Relaxed structures from a DFT study of Ir(cyclo[C(CHCH3)CHCHCHCH]) adsorbed on Ir(211)

They can include metastable forms and reference structures, such as a clean host or a free molecule. Learned potentials proposed many of the starting structures, and made any amorphous part.

A slab (C7H8Ir73), relaxed in rev-vdW-DF2 with the first 36 atoms held:
88
Lattice="10.5678 0 0 -2.1136 10.3543 0 0 0 25" pbc="T T F"
Ir 9.511 0.863 6
Ir 7.397 2.589 6
Ir 5.284 4.314 6
Ir 3.17 6.04 6
Ir 1.057 7.766 6
Ir -1.057 9.492 6
Ir 3.523 0 6.788
Ir 1.409 1.726 6.788
Ir -0.705 3.451 6.788
Ir 7.75 5.177 6.788
Ir 5.636 6.903 6.788
Ir 3.523 8.629 6.788
Ir 5.988 0.863 7.575
Ir 3.875 2.589 7.575
Ir 1.761 4.314 7.575
Ir -0.352 6.04 7.575
Ir 8.102 7.766 7.575
Ir 5.988 9.492 7.575
Ir 0 0 8.363
Ir 8.454 1.726 8.363
Ir 6.341 3.451 8.363
Ir 4.227 5.177 8.363
Ir 2.114 6.903 8.363
Ir 0 8.629 8.363
Ir 2.466 0.863 9.151
Ir 0.352 2.589 9.151
Ir 8.806 4.314 9.151
Ir 6.693 6.04 9.151
Ir 4.579 7.766 9.151
Ir 2.466 9.492 9.151
Ir 7.045 0 9.938
Ir 4.932 1.726 9.938
Ir 2.818 3.451 9.938
Ir 0.705 5.177 9.938
Ir -1.409 6.903 9.938
Ir 7.045 8.629 9.938
Ir 9.494 0.847 10.717
Ir 7.383 2.571 10.727
Ir 5.272 4.294 10.718
Ir 3.153 6.024 10.727
Ir 1.045 7.752 10.712
Ir -1.068 9.471 10.728
Ir 1.39 1.706 11.457
Ir 9.846 3.435 11.452
Ir 7.737 5.156 11.452
Ir 5.621 6.88 11.458
Ir 3.499 8.614 11.486
Ir 1.4 10.329 11.484
Ir -0.358 6.033 12.233
Ir 5.983 0.857 12.283
Ir 3.906 2.582 12.282
Ir 1.767 4.31 12.253
Ir 8.098 7.77 12.253
Ir 5.976 9.521 12.281
Ir 10.554 0.003 13.126
Ir 8.463 1.738 13.144
Ir 6.35 3.461 13.145
Ir 4.235 5.163 13.127
Ir 2.162 6.886 13.122
Ir -0.021 8.673 13.123
Ir 2.41 0.899 13.773
Ir 0.329 2.584 13.779
Ir 8.801 4.307 13.777
Ir 6.693 6.015 13.779
Ir 4.625 7.719 13.774
Ir 2.429 9.432 14.003
Ir 2.725 3.418 14.5
Ir 0.672 5.126 14.539
Ir 9.115 6.862 14.543
Ir 7.032 8.53 14.498
Ir 4.845 1.686 14.555
Ir 4.919 10.27 14.551
Ir 0.922 7.602 15.25
C 2.648 9.665 16.27
C 4.39 0.76 16.435
C 4.143 9.644 16.441
C 6.741 0.638 16.617
C 5.584 1.55 16.62
H 3.407 1.036 16.819
H 4.657 8.766 16.831
C 1.778 8.595 16.856
H 7.698 0.903 17.066
H 5.616 2.536 17.083
H 3.235 6.995 17.192
H 0.892 9.042 17.348
C 2.457 7.549 17.737
H 1.727 6.821 18.115
H 2.935 8.035 18.608

A slab (C7H8Ir73), relaxed in rev-vdW-DF2 with the first 36 atoms held:
88
Lattice="10.5678 0 0 -2.1136 10.3543 0 0 0 25" pbc="T T F"
Ir 9.511 0.863 6
Ir 7.397 2.589 6
Ir 5.284 4.314 6
Ir 3.17 6.04 6
Ir 1.057 7.766 6
Ir -1.057 9.492 6
Ir 3.523 0 6.788
Ir 1.409 1.726 6.788
Ir -0.705 3.451 6.788
Ir 7.75 5.177 6.788
Ir 5.636 6.903 6.788
Ir 3.523 8.629 6.788
Ir 5.988 0.863 7.575
Ir 3.875 2.589 7.575
Ir 1.761 4.314 7.575
Ir -0.352 6.04 7.575
Ir 8.102 7.766 7.575
Ir 5.988 9.492 7.575
Ir 0 0 8.363
Ir 8.454 1.726 8.363
Ir 6.341 3.451 8.363
Ir 4.227 5.177 8.363
Ir 2.114 6.903 8.363
Ir 0 8.629 8.363
Ir 2.466 0.863 9.151
Ir 0.352 2.589 9.151
Ir 8.806 4.314 9.151
Ir 6.693 6.04 9.151
Ir 4.579 7.766 9.151
Ir 2.466 9.492 9.151
Ir 7.045 0 9.938
Ir 4.932 1.726 9.938
Ir 2.818 3.451 9.938
Ir 0.705 5.177 9.938
Ir -1.409 6.903 9.938
Ir 7.045 8.629 9.938
Ir 9.489 0.849 10.695
Ir 7.382 2.575 10.716
Ir 5.273 4.304 10.71
Ir 3.163 6.015 10.713
Ir 1.039 7.745 10.714
Ir -1.08 9.476 10.715
Ir 1.389 1.695 11.477
Ir 9.844 3.434 11.467
Ir 7.729 5.159 11.46
Ir 5.627 6.882 11.463
Ir 3.506 8.6 11.458
Ir 1.383 10.336 11.469
Ir 5.998 0.88 12.254
Ir 3.875 2.592 12.252
Ir 1.77 4.326 12.272
Ir -0.349 6.049 12.277
Ir 8.118 7.742 12.272
Ir 6.005 9.491 12.261
Ir 8.458 1.724 13.124
Ir 2.106 6.899 13.105
Ir 0.047 8.623 13.09
Ir 10.552 0.03 13.154
Ir 6.345 3.453 13.153
Ir 4.231 5.181 13.151
Ir 0.34 2.602 13.796
Ir 8.787 4.307 13.776
Ir 6.669 6.03 13.784
Ir 4.564 7.754 13.781
Ir 2.494 9.482 13.779
Ir 2.453 0.826 13.866
Ir 4.877 1.645 14.5
Ir 2.777 3.363 14.502
Ir 6.977 8.613 14.513
Ir 4.875 10.29 14.502
Ir 0.653 5.096 14.553
Ir 9.117 6.858 14.625
Ir -1.158 9.414 15.311
H 2.786 6.759 16.387
C 0.829 5.802 16.542
C -0.067 6.963 16.491
H 1.414 8.693 16.488
C 0.375 8.385 16.598
C 9.069 6.968 16.769
H 2.824 5.101 17.003
C 2.25 6.04 17.023
H 0.344 4.96 17.07
H 8.545 6.117 17.211
C 8.737 8.371 17.17
C -0.613 9.128 17.333
H 7.78 8.638 17.616
H -0.458 10.037 17.914
H 2.251 6.424 18.059

A slab (C7H8Ir73), relaxed in rev-vdW-DF2 with the first 36 atoms held:
88
Lattice="10.5678 0 0 -2.1136 10.3543 0 0 0 25" pbc="T T F"
Ir 9.511 0.863 6
Ir 7.397 2.589 6
Ir 5.284 4.314 6
Ir 3.17 6.04 6
Ir 1.057 7.766 6
Ir -1.057 9.492 6
Ir 3.523 0 6.788
Ir 1.409 1.726 6.788
Ir -0.705 3.451 6.788
Ir 7.75 5.177 6.788
Ir 5.636 6.903 6.788
Ir 3.523 8.629 6.788
Ir 5.988 0.863 7.575
Ir 3.875 2.589 7.575
Ir 1.761 4.314 7.575
Ir -0.352 6.04 7.575
Ir 8.102 7.766 7.575
Ir 5.988 9.492 7.575
Ir 0 0 8.363
Ir 8.454 1.726 8.363
Ir 6.341 3.451 8.363
Ir 4.227 5.177 8.363
Ir 2.114 6.903 8.363
Ir 0 8.629 8.363
Ir 2.466 0.863 9.151
Ir 0.352 2.589 9.151
Ir 8.806 4.314 9.151
Ir 6.693 6.04 9.151
Ir 4.579 7.766 9.151
Ir 2.466 9.492 9.151
Ir 7.045 0 9.938
Ir 4.932 1.726 9.938
Ir 2.818 3.451 9.938
Ir 0.705 5.177 9.938
Ir -1.409 6.903 9.938
Ir 7.045 8.629 9.938
Ir 9.488 0.848 10.715
Ir 7.376 2.575 10.695
Ir 5.269 4.301 10.716
Ir 3.159 6.029 10.71
Ir 1.049 7.741 10.713
Ir -1.075 9.47 10.714
Ir 1.383 1.707 11.469
Ir 9.843 3.421 11.477
Ir 7.731 5.16 11.467
Ir 5.615 6.884 11.46
Ir 3.513 8.607 11.463
Ir 1.393 10.325 11.458
Ir 6.005 0.862 12.261
Ir 3.885 2.606 12.254
Ir 1.762 4.317 12.252
Ir -0.343 6.051 12.272
Ir 8.106 7.774 12.277
Ir 6.005 9.468 12.272
Ir 6.344 3.449 13.124
Ir -0.007 8.624 13.104
Ir -2.066 10.348 13.089
Ir 8.438 1.755 13.154
Ir 4.232 5.178 13.153
Ir 2.118 6.907 13.15
Ir 2.494 0.853 13.778
Ir 8.795 4.328 13.796
Ir 6.674 6.033 13.776
Ir 4.556 7.756 13.784
Ir 2.45 9.48 13.781
Ir 0.34 2.551 13.866
Ir 4.875 1.661 14.503
Ir 2.764 3.371 14.5
Ir 0.664 5.089 14.502
Ir 4.864 10.339 14.513
Ir 9.108 6.823 14.552
Ir 7.005 8.583 14.624
Ir 9.41 0.785 15.31
H 0.677 8.498 16.372
H 1.413 0.073 16.489
C -1.276 7.534 16.538
C 8.392 8.693 16.492
C -1.738 10.116 16.598
C 6.959 8.693 16.768
H 0.724 6.838 16.986
C 0.148 7.775 17.011
H 8.811 6.691 17.07
H 6.437 7.84 17.208
C 6.623 10.094 17.17
C 9.952 0.501 17.334
H 7.778 0.004 17.614
H 10.102 1.411 17.915
H 0.154 8.158 18.048
